Relaxed point defects in MgZnHf2N4 (R3m)

Each is one defect in a periodic cell, named by the atoms that it adds and removes. Nearby atoms may have rearranged, and its site needn't be the most stable one. Unless it was free, the lattice is the bulk crystal's, which may come from another functional.

N in place of one Zn atom (Hf18Mg9N37Zn8, charge +1), loosely relaxed in r2SCAN:
72
Lattice="-9.6515 0 0 -4.8258 8.3584 0 -1.6086 -0.9287 -10.4387" pbc="T T T"
N -3.206 1.851 -10.355
N -11.257 4.647 -10.362
N -14.464 4.652 -10.359
N -9.643 1.865 -10.327
N -6.426 1.86 -10.336
N -8.037 4.679 -10.339
N -12.858 7.431 -10.331
N -9.614 7.406 -10.338
N -6.451 7.411 -10.333
Hf -3.216 0.141 -9.234
Hf -9.776 5.492 -9.248
Hf -6.308 5.494 -9.243
Hf -9.648 -0.005 -9.035
Hf -6.439 -0.005 -9.041
Hf -11.239 2.776 -8.978
Hf -8.043 2.783 -9.038
Hf -4.854 2.778 -8.986
Hf -12.87 5.591 -8.985
N -11.292 0.898 -8.026
N -8.037 0.929 -8.008
N -4.781 0.903 -8.031
N -12.866 3.715 -8.019
N -9.642 3.759 -8.023
N -6.433 3.76 -8.023
N -14.521 6.484 -8.023
N -11.209 6.484 -8.027
N -8.03 6.439 -7.738
N -8.05 6.51 -6.601
Zn -11.254 0.905 -6.117
Zn -8.052 0.925 -6.106
Zn -4.83 0.909 -6.123
Zn -12.866 3.724 -6.116
Zn -9.634 3.73 -6.116
Zn -6.461 3.737 -6.116
Zn -14.501 6.535 -6.116
Zn -11.239 6.533 -6.122
N -9.653 1.874 -5.001
N -6.434 1.872 -4.996
N -3.221 1.872 -5.02
N -11.261 4.662 -5.015
N -4.828 4.659 -5.019
N -12.868 7.447 -5.001
N -8.048 4.583 -4.944
N -9.729 7.484 -4.942
N -6.364 7.483 -4.944
Hf -3.218 -0.031 -3.819
Hf -9.631 5.59 -3.812
Hf -6.457 5.592 -3.815
Hf -9.654 -0.003 -3.702
Hf -6.437 0.006 -3.718
Hf -11.247 2.779 -3.733
Hf -8.039 2.785 -3.73
Hf -4.832 2.783 -3.744
Hf -12.869 5.583 -3.735
N -8.048 0.943 -2.567
N -4.822 0.948 -2.607
N -1.619 0.95 -2.615
N -9.659 3.727 -2.6
N -6.43 3.732 -2.609
N -3.221 3.725 -2.617
N -11.271 6.51 -2.598
N -8.047 6.514 -2.65
N -4.823 6.503 -2.613
Mg -9.601 1.892 -1.165
Mg -3.26 1.867 -1.192
Mg -8.034 4.597 -1.193
Mg -4.839 4.598 -1.198
Mg -11.245 4.652 -1.16
Mg -6.437 7.427 -1.187
Mg -12.816 7.46 -1.168
Mg -9.686 7.46 -1.191
Mg -6.428 1.865 -1.121

N in place of one Zn atom (Hf18Mg9N37Zn8, charge +3), loosely relaxed in r2SCAN:
72
Lattice="-9.6515 0 0 -4.8258 8.3584 0 -1.6086 -0.9287 -10.4387" pbc="T T T"
N -8.041 -0.916 -10.367
N -3.209 1.843 -10.358
N -9.645 1.886 -10.354
N -6.429 1.878 -10.366
N -4.853 4.677 -10.359
N -11.23 4.67 -10.347
N -8.039 4.71 -10.307
N -9.616 7.425 -10.329
N -6.457 7.424 -10.328
Hf -3.221 0.111 -9.167
Hf -6.447 0.016 -9.052
Hf -9.746 5.552 -9.138
Hf -6.352 5.553 -9.126
Hf -9.649 0.027 -9.035
Hf -11.246 2.802 -8.996
Hf -8.042 2.813 -9.027
Hf -4.849 2.794 -9.002
Hf -12.873 5.602 -9.022
N -11.282 0.933 -8.037
N -4.805 0.93 -8.043
N -8.041 0.955 -8.022
N -12.874 3.731 -8.03
N -9.65 3.762 -8.013
N -6.428 3.761 -8.015
N -14.477 6.526 -8.041
N -11.262 6.522 -8.045
N -8.031 6.618 -7.383
Zn -11.263 1.042 -6.163
Zn -4.821 1.045 -6.169
Zn -14.609 6.423 -6.179
Zn -11.072 6.381 -6.191
N -8.037 6.984 -6.192
Zn -8.032 0.852 -6.142
Zn -9.593 3.716 -6.129
Zn -12.864 3.756 -6.141
Zn -6.488 3.753 -6.131
N -9.205 7.257 -5.392
N -6.862 7.267 -5.383
N -9.672 1.801 -5.004
N -6.412 1.796 -4.995
N -3.221 1.865 -5.012
N -11.244 4.653 -5.025
N -4.843 4.651 -5.023
N -12.869 7.445 -4.984
N -8.043 4.514 -4.931
Hf -11.278 2.754 -3.76
Hf -8.036 2.786 -3.768
Hf -4.814 2.76 -3.766
Hf -12.875 5.578 -3.769
Hf -9.579 0.015 -3.698
Hf -6.513 0.014 -3.699
Hf -3.215 -0.019 -3.672
Hf -9.623 5.476 -3.742
Hf -6.469 5.484 -3.744
N -4.83 0.882 -2.675
N -1.606 0.887 -2.68
N -11.213 6.502 -2.696
N -8.046 6.491 -2.65
N -4.88 6.505 -2.702
N -8.05 0.856 -2.608
N -9.648 3.684 -2.63
N -6.438 3.691 -2.628
N -3.217 3.715 -2.645
Mg -9.614 1.9 -1.103
Mg -6.428 1.892 -1.067
Mg -3.246 1.892 -1.122
Mg -11.266 4.638 -1.124
Mg -8.032 4.627 -1.116
Mg -4.825 4.62 -1.14
Mg -9.678 7.441 -1.148
Mg -6.429 7.425 -1.121
Mg -12.85 7.458 -1.094

N in place of one Zn atom (Hf18Mg9N37Zn8, charge -1, atomic moments summing to 1.5 μB), loosely relaxed in r2SCAN:
72
Lattice="-9.6515 0 0 -4.8258 8.3584 0 -1.6086 -0.9287 -10.4387" pbc="T T T"
N -6.43 1.844 -10.365
N -3.213 1.84 -10.354
N -9.646 1.857 -10.351
N -11.246 4.629 -10.353
N -8.032 4.648 -10.357
N -12.853 7.426 -10.36
N -4.828 4.646 -10.344
N -9.627 7.403 -10.348
N -6.437 7.415 -10.34
Hf -3.219 0.066 -9.132
Hf -8.043 2.772 -9.06
Hf -9.705 5.542 -9.135
Hf -6.379 5.531 -9.085
Hf -9.65 -0.015 -9.049
Hf -6.442 -0.008 -9.043
Hf -11.241 2.772 -9.015
Hf -4.835 2.764 -9.044
Hf -12.867 5.569 -9.038
N -6.425 3.673 -8.052
N -11.269 0.901 -8.018
N -8.04 0.924 -8.019
N -4.815 0.917 -8.029
N -12.861 3.703 -8.029
N -9.64 3.721 -8.025
N -14.424 6.514 -8.041
N -11.252 6.497 -8.031
N -8.153 6.515 -7.946
N -7.306 6.137 -7.059
Zn -6.551 3.842 -6.156
Zn -11.282 0.877 -6.116
Zn -8.054 0.936 -6.111
Zn -4.836 0.87 -6.127
Zn -12.9 3.731 -6.129
Zn -9.631 3.758 -6.124
Zn -11.216 6.543 -6.131
Zn -14.61 6.554 -6.141
N -9.667 1.879 -4.995
N -6.454 1.874 -4.984
N -3.236 1.876 -5.019
N -11.281 4.668 -5.02
N -4.863 4.674 -5.03
N -12.886 7.459 -4.983
N -8.079 4.569 -4.898
N -9.731 7.48 -4.936
N -6.378 7.508 -4.885
Hf -3.229 -0.032 -3.818
Hf -4.858 2.781 -3.752
Hf -9.632 5.59 -3.827
Hf -6.486 5.593 -3.811
Hf -9.662 0.008 -3.69
Hf -6.446 0.003 -3.709
Hf -11.264 2.783 -3.733
Hf -8.056 2.789 -3.709
Hf -12.887 5.59 -3.747
N -8.057 0.942 -2.562
N -4.833 0.955 -2.616
N -1.634 0.965 -2.606
N -9.685 3.727 -2.601
N -6.439 3.73 -2.615
N -3.236 3.734 -2.638
N -11.284 6.502 -2.61
N -8.066 6.517 -2.64
N -4.839 6.503 -2.611
Mg -3.24 1.847 -1.168
Mg -8.04 4.628 -1.155
Mg -4.839 4.634 -1.166
Mg -9.662 7.435 -1.164
Mg -6.43 7.416 -1.151
Mg -9.638 1.874 -1.135
Mg -6.428 1.852 -1.128
Mg -11.245 4.65 -1.147
Mg -12.853 7.43 -1.135

N in place of one Zn atom (Hf18Mg9N37Zn8, charge -3), loosely relaxed in r2SCAN:
72
Lattice="-9.6515 0 0 -4.8258 8.3584 0 -1.6086 -0.9287 -10.4387" pbc="T T T"
N -11.255 -0.909 -10.375
N -4.857 -0.916 -10.405
N -12.873 1.877 -10.422
N -9.643 1.858 -10.375
N -6.445 1.855 -10.379
N -11.261 4.655 -10.361
N -12.874 7.422 -10.353
N -8.049 4.675 -10.33
N -4.832 4.653 -10.348
Hf -9.69 -0.005 -9.055
Hf -6.446 0 -9.065
Hf -3.24 0.03 -9.116
Hf -11.281 2.801 -9.076
Hf -4.851 2.79 -9.083
Hf -12.899 5.568 -9.058
Hf -8.075 2.772 -9.006
Hf -9.629 5.599 -8.997
Hf -6.541 5.579 -8.904
N -4.862 0.955 -8.054
N -11.255 0.948 -8.045
N -8.055 0.902 -8.012
N -9.727 3.557 -8.018
N -6.395 3.59 -8.006
N -12.885 3.724 -8.033
N -14.499 6.5 -7.996
N -11.274 6.504 -8.006
N -8.088 6.818 -7.983
N -8.123 5.546 -7.478
Zn -9.345 4.3 -6.316
Zn -4.799 0.835 -6.164
Zn -11.216 0.88 -6.151
Zn -8.07 0.995 -6.11
Zn -12.805 3.715 -6.142
Zn -6.45 3.784 -6.123
Zn -14.535 6.544 -6.103
Zn -11.242 6.576 -6.11
N -6.43 1.857 -4.975
N -3.206 1.859 -5.036
N -11.229 4.672 -5.02
N -4.816 4.655 -5.011
N -12.862 7.435 -4.977
N -9.631 1.804 -4.926
N -9.707 7.47 -4.926
N -6.364 7.464 -4.924
N -8.004 4.575 -4.831
Hf -3.197 -0.043 -3.83
Hf -11.214 2.765 -3.789
Hf -9.629 5.583 -3.769
Hf -6.452 5.571 -3.771
Hf -9.644 -0.012 -3.677
Hf -6.424 -0.001 -3.687
Hf -8.049 2.768 -3.712
Hf -4.825 2.773 -3.731
Hf -12.863 5.571 -3.722
N -3.204 3.714 -2.662
N -8.027 0.922 -2.563
N -4.812 0.947 -2.632
N -1.615 0.941 -2.632
N -9.666 3.715 -2.621
N -6.406 3.717 -2.601
N -11.257 6.489 -2.606
N -8.033 6.515 -2.635
N -4.805 6.477 -2.588
Mg -3.218 1.848 -1.167
Mg -9.654 1.872 -1.124
Mg -6.438 1.873 -1.11
Mg -11.255 4.643 -1.14
Mg -8.036 4.661 -1.102
Mg -4.845 4.678 -1.1
Mg -12.897 7.416 -1.078
Mg -9.634 7.423 -1.11
Mg -6.442 7.434 -1.107

N in place of one Zn atom (Hf18Mg9N37Zn8, charge +2, atomic moments summing to 0.7 μB), loosely relaxed in r2SCAN:
72
Lattice="-9.6515 0 0 -4.8258 8.3584 0 -1.6086 -0.9287 -10.4387" pbc="T T T"
N -8.033 -0.9 -10.37
N -9.641 1.892 -10.357
N -6.429 1.886 -10.368
N -3.211 1.864 -10.35
N -4.786 -0.917 -10.321
N -1.636 -0.914 -10.319
N -11.225 4.685 -10.338
N -8.037 4.722 -10.294
N -4.85 4.691 -10.349
Hf -3.22 0.101 -9.087
Hf -9.712 5.584 -9.078
Hf -6.39 5.588 -9.056
Hf -9.649 0.038 -9.035
Hf -6.437 0.032 -9.049
Hf -11.251 2.822 -9.014
Hf -8.044 2.823 -9.025
Hf -4.842 2.819 -9.023
Hf -12.871 5.612 -9.037
N -11.258 0.969 -8.036
N -8.037 0.966 -8.026
N -4.823 0.97 -8.036
N -12.87 3.75 -8.034
N -9.648 3.76 -8.011
N -6.43 3.759 -8.011
N -14.466 6.539 -8.04
N -11.267 6.539 -8.043
N -8.03 6.654 -7.548
Zn -11.268 0.952 -6.152
Zn -4.816 0.96 -6.152
Zn -11.055 6.377 -6.191
Zn -4.991 6.413 -6.18
N -8.035 6.903 -6.235
Zn -8.039 0.848 -6.145
Zn -12.875 3.72 -6.148
Zn -9.592 3.701 -6.128
Zn -6.503 3.715 -6.127
N -9.228 7.233 -5.421
N -6.833 7.262 -5.413
N -9.667 1.797 -5.001
N -6.418 1.792 -4.991
N -3.22 1.864 -5.016
N -11.249 4.638 -5.024
N -4.842 4.635 -5.023
N -12.875 7.45 -4.975
N -8.044 4.491 -4.915
Hf -11.279 2.746 -3.765
Hf -4.812 2.748 -3.763
Hf -9.62 5.482 -3.758
Hf -6.471 5.487 -3.758
Hf -12.872 5.57 -3.783
Hf -9.587 0.013 -3.693
Hf -6.513 0.016 -3.692
Hf -3.217 -0.037 -3.73
Hf -8.043 2.777 -3.744
N -4.82 0.866 -2.688
N -1.622 0.873 -2.689
N -3.216 3.712 -2.65
N -11.214 6.498 -2.706
N -8.045 6.487 -2.659
N -4.876 6.5 -2.702
N -8.056 0.848 -2.601
N -9.656 3.684 -2.634
N -6.433 3.692 -2.63
Mg -9.636 1.906 -1.084
Mg -6.424 1.904 -1.072
Mg -3.224 1.889 -1.108
Mg -11.261 4.647 -1.119
Mg -4.821 4.647 -1.123
Mg -8.034 4.657 -1.099
Mg -9.652 7.443 -1.137
Mg -6.433 7.439 -1.11
Mg -12.867 7.461 -1.069

N in place of one Zn atom (Hf18Mg9N37Zn8, charge -2, atomic moments summing to 0.8 μB), loosely relaxed in r2SCAN:
72
Lattice="-9.6515 0 0 -4.8258 8.3584 0 -1.6086 -0.9287 -10.4387" pbc="T T T"
N -9.641 1.847 -10.359
N -6.415 1.83 -10.376
N -3.202 1.809 -10.351
N -11.228 4.609 -10.353
N -8.034 4.606 -10.386
N -4.8 4.623 -10.356
N -12.836 7.414 -10.371
N -9.621 7.391 -10.342
N -6.414 7.416 -10.346
Hf -9.633 -0.028 -9.057
Hf -3.211 0.02 -9.093
Hf -8.026 2.751 -9.079
Hf -4.819 2.758 -9.06
Hf -12.859 5.546 -9.056
Hf -9.644 5.551 -9.087
Hf -6.431 -0.023 -9.035
Hf -11.233 2.77 -9.03
Hf -6.433 5.547 -9.049
N -6.416 3.627 -8.074
N -14.362 6.524 -8.053
N -11.257 0.887 -8.015
N -8.027 0.912 -8.016
N -4.808 0.908 -8.025
N -12.848 3.686 -8.026
N -9.624 3.698 -8.02
N -11.25 6.492 -8.029
N -8.134 6.468 -7.94
N -7.151 6.096 -7.129
Zn -6.653 4.1 -6.249
Zn -5.16 6.604 -6.209
Zn -11.303 0.932 -6.114
Zn -8.037 0.936 -6.107
Zn -4.873 0.883 -6.124
Zn -12.943 3.764 -6.132
Zn -9.668 3.757 -6.121
Zn -11.238 6.563 -6.132
N -6.459 1.847 -4.952
N -9.675 1.882 -4.992
N -3.245 1.884 -5.019
N -11.289 4.67 -5.022
N -4.887 4.698 -5.037
N -12.875 7.469 -4.957
N -8.097 4.579 -4.889
N -9.734 7.48 -4.923
N -6.392 7.535 -4.864
Hf -3.235 -0.026 -3.811
Hf -4.876 2.785 -3.773
Hf -12.888 5.597 -3.767
Hf -9.644 5.595 -3.82
Hf -6.48 5.602 -3.777
Hf -9.654 0.01 -3.696
Hf -6.447 0.003 -3.686
Hf -11.28 2.795 -3.711
Hf -8.053 2.788 -3.72
N -8.06 0.947 -2.557
N -4.828 0.965 -2.609
N -1.635 0.972 -2.601
N -9.692 3.728 -2.605
N -6.443 3.735 -2.626
N -3.25 3.738 -2.648
N -11.288 6.494 -2.604
N -8.073 6.522 -2.633
N -4.839 6.506 -2.608
Mg -3.234 1.829 -1.157
Mg -4.821 4.636 -1.153
Mg -6.417 1.842 -1.127
Mg -9.635 1.856 -1.126
Mg -8.037 4.627 -1.141
Mg -11.241 4.65 -1.141
Mg -12.854 7.407 -1.12
Mg -9.641 7.414 -1.144
Mg -6.418 7.404 -1.134

N in place of one Hf atom (Hf17Mg9N37Zn9, charge +1), loosely relaxed in r2SCAN:
72
Lattice="-9.6515 0 0 -4.8258 8.3584 0 -1.6086 -0.9287 -10.4387" pbc="T T T"
N -3.211 1.855 -10.353
N -4.824 4.644 -10.352
N -9.646 1.902 -10.341
N -6.432 1.86 -10.348
N -12.826 7.404 -10.342
N -6.466 7.405 -10.342
Hf -6.364 0.003 -9.165
Hf -3.277 0.006 -9.167
Hf -11.304 2.837 -9.181
Hf -8.001 2.841 -9.17
Hf -12.853 5.512 -9.178
Hf -6.459 5.514 -9.166
Hf -9.649 0.003 -8.999
Hf -4.828 2.788 -8.986
N -11.279 0.946 -8.065
N -8.015 0.948 -8.069
N -14.475 6.475 -8.063
N -4.82 0.908 -8.033
N -12.851 3.725 -8.039
N -6.447 3.727 -8.03
N -9.646 4.204 -8.031
N -9.649 5.573 -8.039
N -10.831 6.261 -8.04
N -8.46 6.258 -8.031
Zn -11.31 0.941 -6.179
Zn -8.012 0.952 -6.18
Zn -12.876 3.713 -6.151
Zn -14.491 6.457 -6.178
Zn -4.833 0.923 -6.141
Zn -9.65 3.697 -6.106
Zn -6.445 3.714 -6.138
Zn -11.279 6.519 -6.109
Zn -8.03 6.512 -6.093
N -9.649 1.887 -5.073
N -11.256 4.662 -5.052
N -12.857 7.436 -5.075
N -6.458 7.431 -5.056
N -6.439 1.865 -5.029
N -3.227 1.868 -5.033
N -8.048 4.661 -5.025
N -4.833 4.652 -5.03
N -9.65 7.435 -5.025
Hf -9.662 -0.016 -3.796
Hf -11.266 2.771 -3.778
Hf -4.839 2.769 -3.785
Hf -12.877 5.565 -3.773
Hf -6.427 -0.012 -3.74
Hf -3.222 -0.004 -3.725
Hf -8.042 2.782 -3.736
Hf -9.659 5.558 -3.717
Hf -6.429 5.551 -3.727
N -4.837 0.948 -2.676
N -1.593 0.943 -2.7
N -9.669 3.702 -2.678
N -6.429 3.707 -2.676
N -11.283 6.504 -2.678
N -4.81 6.518 -2.698
N -8.056 0.925 -2.644
N -3.216 3.723 -2.645
N -8.043 6.511 -2.617
Mg -9.642 1.844 -1.152
Mg -3.219 1.925 -1.172
Mg -11.307 4.614 -1.178
Mg -4.769 4.611 -1.174
Mg -12.874 7.439 -1.155
Mg -6.432 1.853 -1.139
Mg -8.037 4.754 -1.035
Mg -9.554 7.374 -1.035
Mg -6.513 7.38 -1.049
N -3.213 0.194 -0.015
N -9.805 5.477 -0.02
N -6.267 5.478 -0.018

N in place of one Hf atom (Hf17Mg9N37Zn9, charge -1), loosely relaxed in r2SCAN:
72
Lattice="-9.6515 0 0 -4.8258 8.3584 0 -1.6086 -0.9287 -10.4387" pbc="T T T"
N -8.041 -0.906 -10.353
N -1.605 -0.918 -10.359
N -12.851 1.896 -10.423
N -9.654 1.896 -10.412
N -6.43 1.878 -10.398
N -11.252 4.673 -10.394
N -4.811 -0.905 -10.347
N -8.012 4.674 -10.332
N -4.851 4.681 -10.349
Hf -9.644 0.012 -9.063
Hf -6.436 0.018 -9.107
Hf -11.26 2.81 -9.107
Hf -8.047 2.803 -9.054
Hf -4.832 2.797 -9.095
Hf -3.227 0.005 -9.049
Hf -12.867 5.614 -9.032
Hf -9.652 5.603 -9.02
Hf -6.436 5.589 -9.044
N -11.254 0.963 -8.059
N -4.825 0.963 -8.064
N -12.87 3.731 -8.083
N -6.424 3.722 -8.067
N -8.039 0.954 -8.049
N -9.655 3.732 -8.038
N -14.471 6.535 -8.015
N -11.256 6.531 -8.005
N -8.043 6.532 -7.988
Zn -11.27 0.795 -6.182
Zn -8.043 0.8 -6.174
Zn -4.833 0.898 -6.172
Zn -12.943 3.796 -6.204
Zn -6.363 3.778 -6.192
Zn -9.66 3.838 -6.117
Zn -11.107 6.407 -6.073
Zn -8.213 6.393 -6.058
Zn -14.483 6.498 -6.111
N -6.417 1.858 -5.055
N -3.246 1.857 -5.059
N -11.367 4.576 -5.112
N -7.941 4.569 -5.115
N -9.656 7.547 -5.067
N -9.656 1.891 -5.019
N -4.831 4.642 -5.035
N -12.869 7.442 -5.013
N -6.443 7.441 -5.012
Hf -11.409 2.712 -4.002
Hf -7.903 2.722 -3.994
Hf -12.81 5.578 -3.758
Hf -6.49 5.579 -3.754
Hf -6.386 -0.135 -3.724
Hf -3.267 -0.136 -3.724
Hf -9.651 0.006 -3.685
Hf -4.827 2.775 -3.735
N -9.644 4.838 -3.212
N -8.063 1 -2.657
N -1.599 0.997 -2.664
N -6.468 3.705 -2.671
N -3.193 3.705 -2.678
N -4.83 0.92 -2.641
N -9.66 3.875 -2.553
N -4.831 6.505 -2.646
N -11.424 6.563 -2.53
N -7.881 6.565 -2.528
Mg -6.466 1.878 -1.175
Mg -3.174 1.872 -1.183
Mg -9.643 7.389 -1.173
Mg -9.651 1.782 -1.107
Mg -4.826 4.686 -1.137
Mg -11.377 4.789 -1.094
Mg -7.913 4.782 -1.085
Mg -12.872 7.436 -1.13
Mg -6.43 7.435 -1.125

N in place of one Hf atom (Hf17Mg9N37Zn9, charge -3), loosely relaxed in r2SCAN:
72
Lattice="-9.6515 0 0 -4.8258 8.3584 0 -1.6086 -0.9287 -10.4387" pbc="T T T"
N -11.245 -0.904 -10.371
N -8.034 -0.883 -10.359
N -12.832 1.902 -10.419
N -9.619 1.909 -10.367
N -6.415 1.891 -10.397
N -14.468 4.683 -10.375
N -11.233 4.726 -10.352
N -4.8 -0.885 -10.347
N -7.98 4.717 -10.312
Hf -9.629 0.026 -9.068
Hf -6.418 0.039 -9.115
Hf -3.22 0.028 -9.059
Hf -11.245 2.827 -9.115
Hf -8.028 2.822 -9.051
Hf -4.816 2.824 -9.127
Hf -12.851 5.614 -9.067
Hf -6.425 5.602 -9.058
Hf -9.651 5.641 -8.989
N -11.248 0.978 -8.08
N -8.022 0.969 -8.058
N -4.813 0.983 -8.083
N -12.86 3.747 -8.094
N -6.402 3.744 -8.066
N -9.638 3.756 -8.034
N -14.456 6.552 -8.029
N -11.253 6.557 -8
N -8.021 6.553 -7.985
Zn -11.277 0.837 -6.19
Zn -8.055 0.878 -6.157
Zn -4.848 0.93 -6.181
Zn -6.454 3.732 -6.17
Zn -12.969 3.763 -6.202
Zn -9.69 3.873 -6.107
Zn -11.148 6.435 -6.056
Zn -14.505 6.466 -6.118
Zn -8.208 6.419 -6.046
N -9.693 1.821 -5.132
N -3.274 1.842 -5.129
N -6.476 1.88 -5.055
N -11.393 4.579 -5.132
N -7.983 4.589 -5.1
N -4.863 4.65 -5.073
N -9.687 7.563 -5.085
N -12.886 7.439 -5.03
N -6.467 7.435 -5.037
Hf -11.418 2.735 -3.998
Hf -8.131 2.784 -3.91
Hf -4.905 2.787 -3.806
Hf -12.805 5.567 -3.752
Hf -6.428 -0.096 -3.74
Hf -3.286 -0.119 -3.749
Hf -9.682 -0.018 -3.736
Hf -6.53 5.559 -3.727
N -4.853 0.918 -2.651
N -8.114 0.996 -2.657
N -1.621 0.985 -2.675
N -10.012 3.624 -2.714
N -3.266 3.713 -2.696
N -4.834 6.519 -2.661
N -6.313 3.755 -2.644
N -11.43 6.586 -2.557
N -7.874 6.624 -2.519
N -8.889 3.949 -2.317
Mg -6.443 1.93 -1.201
Mg -3.186 1.895 -1.224
Mg -4.806 4.661 -1.211
Mg -11.291 4.754 -1.224
Mg -12.864 7.446 -1.169
Mg -9.648 7.406 -1.213
Mg -6.42 7.484 -1.159
Mg -9.643 1.787 -1.132
Mg -7.889 4.95 -1.02

N in place of one Hf atom (Hf17Mg9N37Zn9, charge -5), loosely relaxed in r2SCAN:
72
Lattice="-9.6515 0 0 -4.8258 8.3584 0 -1.6086 -0.9287 -10.4387" pbc="T T T"
N -6.436 1.86 -10.41
N -8.041 4.648 -10.357
N -11.253 4.66 -10.386
N -4.826 4.665 -10.38
N -8.039 -0.914 -10.344
N -9.625 1.829 -10.309
N -3.226 1.824 -10.329
N -9.644 7.436 -10.342
N -6.427 7.421 -10.349
Hf -6.44 -0.007 -9.09
Hf -11.261 2.776 -9.082
Hf -8.061 2.788 -9.079
Hf -4.826 2.781 -9.137
Hf -12.872 5.58 -9.078
Hf -9.652 5.573 -9.064
Hf -6.444 5.571 -9.07
Hf -9.635 0.009 -9.035
Hf -3.235 0.004 -9.043
N -4.838 0.949 -8.055
N -12.879 3.715 -8.104
N -6.415 3.704 -8.101
N -11.257 0.935 -8.016
N -8.027 0.936 -8.012
N -9.658 3.721 -8.027
N -14.474 6.492 -8.021
N -11.257 6.51 -8.034
N -8.049 6.503 -8.017
Zn -12.925 3.735 -6.198
Zn -6.381 3.723 -6.2
Zn -11.292 0.988 -6.093
Zn -8.007 0.987 -6.092
Zn -4.846 0.972 -6.145
Zn -9.651 3.976 -6.068
Zn -14.484 6.516 -6.1
Zn -11.114 6.46 -6.079
Zn -8.205 6.453 -6.063
N -11.457 4.637 -5.238
N -7.841 4.624 -5.245
N -9.654 7.598 -5.11
N -9.651 1.862 -5.016
N -6.422 1.922 -5.032
N -3.226 1.922 -5.033
N -4.829 4.679 -5.012
N -12.867 7.475 -5.027
N -6.434 7.48 -5.036
Hf -4.823 2.809 -3.827
Hf -11.147 2.945 -3.765
Hf -8.151 2.941 -3.757
Hf -12.761 5.599 -3.779
Hf -6.557 5.606 -3.779
Hf -6.419 -0.067 -3.73
Hf -3.234 -0.068 -3.74
Hf -9.653 0.037 -3.695
N -9.623 4.312 -3.377
N -4.836 6.515 -2.659
N -8.032 0.932 -2.624
N -1.618 0.93 -2.625
N -4.822 0.959 -2.632
N -6.463 3.77 -2.628
N -3.194 3.761 -2.634
N -11.421 6.629 -2.543
N -7.887 6.635 -2.54
N -9.672 3.414 -2.214
Mg -9.643 7.359 -1.256
Mg -6.45 1.867 -1.198
Mg -3.188 1.852 -1.206
Mg -11.214 4.702 -1.231
Mg -8.098 4.704 -1.231
Mg -4.833 4.684 -1.215
Mg -12.865 7.439 -1.184
Mg -6.438 7.439 -1.182
Mg -9.652 1.762 -1.13

N in place of one Hf atom (Hf17Mg9N37Zn9, charge -2, atomic moments summing to 0.8 μB), loosely relaxed in r2SCAN:
72
Lattice="-9.6515 0 0 -4.8258 8.3584 0 -1.6086 -0.9287 -10.4387" pbc="T T T"
N -11.256 -0.903 -10.376
N -8.043 -0.888 -10.364
N -4.814 -0.888 -10.356
N -12.854 1.905 -10.415
N -9.647 1.914 -10.403
N -6.43 1.889 -10.405
N -11.251 4.708 -10.372
N -4.858 4.703 -10.355
N -8.007 4.693 -10.339
Hf -9.642 0.032 -9.071
Hf -6.438 0.035 -9.121
Hf -3.231 0.022 -9.061
Hf -11.259 2.83 -9.107
Hf -8.049 2.822 -9.06
Hf -4.831 2.816 -9.103
Hf -6.439 5.601 -9.06
Hf -12.854 5.632 -9.031
Hf -9.658 5.62 -9.018
N -11.255 0.981 -8.071
N -8.038 0.972 -8.058
N -4.828 0.977 -8.081
N -12.873 3.748 -8.091
N -6.422 3.738 -8.075
N -9.652 3.75 -8.033
N -14.473 6.555 -8.029
N -11.255 6.554 -8
N -8.04 6.55 -7.996
Zn -11.292 0.802 -6.193
Zn -8.02 0.804 -6.181
Zn -4.84 0.911 -6.186
Zn -12.935 3.807 -6.207
Zn -6.382 3.802 -6.196
Zn -9.657 3.889 -6.103
Zn -11.11 6.422 -6.066
Zn -8.197 6.414 -6.062
Zn -14.484 6.497 -6.12
N -6.403 1.849 -5.108
N -3.252 1.845 -5.112
N -11.363 4.587 -5.117
N -7.948 4.586 -5.113
N -4.831 4.665 -5.069
N -9.655 7.554 -5.089
N -9.652 1.9 -5.032
N -12.87 7.45 -5.027
N -6.439 7.45 -5.035
Hf -11.399 2.724 -4.028
Hf -7.915 2.724 -4.018
Hf -4.826 2.777 -3.789
Hf -6.384 -0.137 -3.73
Hf -3.266 -0.141 -3.731
Hf -9.656 -0.002 -3.707
Hf -12.798 5.564 -3.749
Hf -6.511 5.567 -3.746
N -4.827 0.92 -2.651
N -8.058 1.002 -2.669
N -1.601 1.002 -2.676
N -6.374 3.716 -2.693
N -3.283 3.713 -2.697
N -4.833 6.52 -2.658
N -10.254 3.85 -2.475
N -9.057 3.854 -2.481
N -11.438 6.591 -2.53
N -7.868 6.594 -2.526
Mg -6.454 1.906 -1.203
Mg -3.181 1.899 -1.212
Mg -4.826 4.667 -1.192
Mg -9.641 7.398 -1.198
Mg -12.875 7.461 -1.153
Mg -9.65 1.787 -1.119
Mg -11.387 4.864 -1.1
Mg -7.91 4.854 -1.094
Mg -6.431 7.459 -1.146
